Relaxed structures: P-6m2 WC(10-11) on Ia-3 AgSbF6(110)

6 cells of WC(10-11) on 1 of AgSbF6(110), with [1-210] along [1-1-1]; the film is strained by +3.3% and −4.7% in the plane and +0.3% along its normal. The learned potential PET-MAD placed the film on the substrate, for up to three pairs of terminations. DFT then relaxed up to 6 Å on each side of the interface, with the rest of the substrate held and the rest of the film rigid, and the same atoms of each slab alone.

The interface (12 Ag, 42 C, 72 F, 12 Sb and 42 W atoms), relaxed in r2SCAN+rVV10:
180
Lattice="8.3029 0 0 -2.7677 7.8281 0 0 0 48" pbc="T T F"
F 0.068 5.85 7.032
F 5.534 2.807 7.405
F 4.97 0.153 7.811
F 6.122 5.532 8.508
F -0.118 3.686 8.639
F 7.211 1.082 8.719
Sb -0.299 5.569 8.84
Sb 5.377 1.667 8.876
F 3.547 2.148 9.107
Ag 3.839 6.223 9.068
F -0.414 7.453 9.148
F 1.566 5.628 9.286
Ag 1.137 1.671 9.386
F 5.883 3.04 10.092
F 5.264 0.476 10.39
F -0.65 5.326 10.706
F 5.404 7.194 10.655
F 1.642 3.366 10.999
F 3.859 4.896 11.215
F -0.569 1.706 11.819
F 1.793 0.498 12.055
F 3.896 2.429 12.167
Ag 6.609 3.871 12.301
Sb 2.75 3.933 12.43
Sb 5.53 7.825 12.442
Ag 4.169 0.062 12.519
F 1.643 5.456 12.666
F 3.729 7.327 12.792
F 6.075 6.107 13.037
F 1.643 2.943 13.622
F 3.892 4.458 13.868
F 6.075 2.294 14.03
F 0.138 0.622 14.226
F 0.138 7.113 14.388
F -0.54 4.487 14.634
F 3.732 1.893 15.219
F 5.673 0.094 15.465
F 1.803 5.316 15.576
Ag 1.384 1.957 15.823
Sb 5.535 1.957 15.823
Sb 0 5.871 15.823
Ag 4.152 5.871 15.823
F -1.803 6.427 16.069
F 5.397 3.82 16.181
F 7.338 2.021 16.427
F 0.54 7.255 17.011
F -0.138 4.629 17.258
F 2.63 3.292 17.42
F 4.995 1.62 17.615
F 4.411 7.284 17.778
F 1.125 0.971 18.024
F 2.227 5.635 18.608
F 4.57 4.405 18.855
F -1.643 6.314 18.966
Sb 0 0 19.212
Ag 4.152 0 19.212
Ag -1.384 3.914 19.212
Sb 2.768 3.914 19.212
F 7.178 1.514 19.459
F 0.965 3.423 19.57
F 3.308 2.193 19.817
F 4.411 6.857 20.401
F 1.125 0.544 20.647
F 0.54 6.208 20.809
F 2.906 4.536 21.005
F 5.673 3.199 21.167
F 4.995 0.573 21.414
F -1.679 5.693 22.049
F 7.303 1.489 22.333
F 0.371 3.952 22.332
Sb 5.494 1.964 22.587
Ag 4.33 5.343 22.638
Sb 0.122 5.813 22.623
F 3.686 2.511 22.794
F -0.072 7.655 23.029
Ag 1.266 1.724 23.059
F 1.927 5.92 23.212
F 5.998 3.389 23.75
F 5.003 7.243 23.887
F 5.371 0.831 24.117
F -0.406 5.41 24.41
F -0.485 1.885 25.108
F 4.041 4.707 25.058
F 2.571 2.073 25.268
Sb 7.338 0.078 25.656
Sb 2.302 3.948 25.847
F -1.826 7.627 25.906
Ag 6.309 4.272 26.012
F 3.622 3.418 27.214
Ag 2.483 0.5 27.44
F 1.067 3.166 27.391
F -0.432 5.593 27.355
F 2.319 5.83 27.358
F 5.1 5.921 27.364
F 7.769 1.503 27.865
F 5.192 1.632 27.854
W 0.991 2.117 29.27
W 3.715 2.143 29.31
W -0.447 5.968 29.277
W 2.371 5.973 29.339
W 5.101 5.983 29.332
W 6.49 2.107 29.373
C -0.453 3.759 29.634
C 5.131 3.785 29.615
C -1.8 7.617 29.609
C 0.95 7.592 29.582
C 2.357 3.744 29.676
C 3.723 7.603 29.652
W 2.343 0.32 31.155
W 5.098 0.306 31.165
W 7.886 0.31 31.17
W 0.955 4.236 31.187
W 3.732 4.243 31.203
W 6.495 4.24 31.209
C 0.96 2.002 31.439
C 3.727 2.001 31.439
C 6.49 1.997 31.463
C -0.426 5.928 31.468
C 2.34 5.924 31.485
C 5.111 5.934 31.493
W -0.424 2.486 33.07
W 2.341 2.491 33.066
W 5.107 2.484 33.071
W -1.808 6.414 33.08
W 0.955 6.409 33.078
W 3.725 6.408 33.088
C 5.109 0.248 33.36
C 2.343 0.252 33.356
C 7.878 0.251 33.365
C 0.959 4.157 33.363
C 3.725 4.157 33.368
C 6.494 4.153 33.374
W 0.959 0.746 34.96
W 3.727 0.746 34.96
W 6.494 0.746 34.96
W -0.425 4.66 34.96
W 2.343 4.66 34.96
W 5.11 4.66 34.96
C -0.427 2.42 35.263
C 2.341 2.42 35.263
C 5.108 2.42 35.263
C -1.811 6.334 35.263
C 0.957 6.334 35.263
C 3.724 6.334 35.263
W 0.958 2.935 36.855
W 3.726 2.935 36.855
W 6.494 2.935 36.855
W -0.425 6.849 36.855
W 2.342 6.849 36.855
W 5.11 6.849 36.855
C 0.958 0.69 37.15
C 3.725 0.69 37.15
C 6.493 0.69 37.15
C -0.426 4.604 37.15
C 2.341 4.604 37.15
C 5.109 4.604 37.15
W -0.425 1.206 38.764
W 2.342 1.206 38.764
W 5.11 1.206 38.764
W -1.809 5.12 38.764
W 0.959 5.12 38.764
W 3.726 5.12 38.764
C 0.958 2.891 39.045
C 3.725 2.891 39.045
C 6.493 2.891 39.045
C -0.426 6.805 39.045
C 2.341 6.805 39.045
C 5.109 6.805 39.045
W -0.425 3.423 40.601
W 2.342 3.423 40.601
W 5.11 3.423 40.601
W -1.809 7.337 40.601
W 0.959 7.337 40.601
W 3.726 7.337 40.601
C 2.343 1.126 40.89
C 5.111 1.126 40.89
C 7.878 1.126 40.89
C 0.959 5.04 40.89
C 3.727 5.04 40.89
C 6.495 5.04 40.89

The strained slab of P-6m2 WC(10-11) alone (42 C and 42 W atoms), relaxed in r2SCAN+rVV10:
84
Lattice="8.3029 0 0 -2.7677 7.8281 0 0 0 25.6" pbc="T T F"
W 0.894 2.134 7.04
W 3.661 2.134 7.04
W 6.429 2.134 7.04
W -0.49 6.048 7.04
W 2.277 6.048 7.04
W 5.045 6.048 7.04
C -0.494 3.787 7.247
C 2.274 3.787 7.247
C 5.042 3.787 7.247
C -1.877 7.701 7.247
C 0.89 7.701 7.247
C 3.658 7.701 7.247
W 2.282 0.356 8.841
W 5.05 0.356 8.841
W 7.817 0.356 8.841
W 0.898 4.27 8.841
W 3.666 4.27 8.841
W 6.433 4.27 8.841
C 0.899 2.042 9.109
C 3.667 2.042 9.109
C 6.434 2.042 9.109
C -0.485 5.956 9.109
C 2.283 5.956 9.109
C 5.05 5.956 9.109
W -0.487 2.535 10.729
W 2.28 2.535 10.729
W 5.048 2.535 10.729
W -1.871 6.449 10.729
W 0.897 6.449 10.729
W 3.664 6.449 10.729
C 2.281 0.288 11.026
C 5.049 0.288 11.026
C 7.817 0.288 11.026
C 0.897 4.202 11.026
C 3.665 4.202 11.026
C 6.433 4.202 11.026
W 0.897 0.79 12.617
W 3.665 0.79 12.617
W 6.433 0.79 12.617
W -0.487 4.704 12.617
W 2.281 4.704 12.617
W 5.049 4.704 12.617
C -0.488 2.464 12.919
C 2.279 2.464 12.919
C 5.047 2.464 12.919
C -1.872 6.378 12.919
C 0.895 6.378 12.919
C 3.663 6.378 12.919
W 0.897 2.979 14.511
W 3.665 2.979 14.511
W 6.432 2.979 14.511
W -0.487 6.893 14.511
W 2.281 6.893 14.511
W 5.048 6.893 14.511
C 0.896 0.734 14.806
C 3.664 0.734 14.806
C 6.431 0.734 14.806
C -0.488 4.648 14.806
C 2.28 4.648 14.806
C 5.048 4.648 14.806
W 2.281 1.25 16.42
W 5.048 1.25 16.42
W 7.816 1.25 16.42
W 0.897 5.164 16.42
W 3.665 5.164 16.42
W 6.432 5.164 16.42
C 0.896 2.935 16.702
C 3.664 2.935 16.702
C 6.431 2.935 16.702
C -0.488 6.849 16.702
C 2.28 6.849 16.702
C 5.048 6.849 16.702
W -0.487 3.467 18.258
W 2.281 3.467 18.258
W 5.048 3.467 18.258
W -1.871 7.381 18.258
W 0.897 7.381 18.258
W 3.665 7.381 18.258
C 2.282 1.17 18.546
C 5.049 1.17 18.546
C 7.817 1.17 18.546
C 0.898 5.084 18.546
C 3.666 5.084 18.546
C 6.433 5.084 18.546
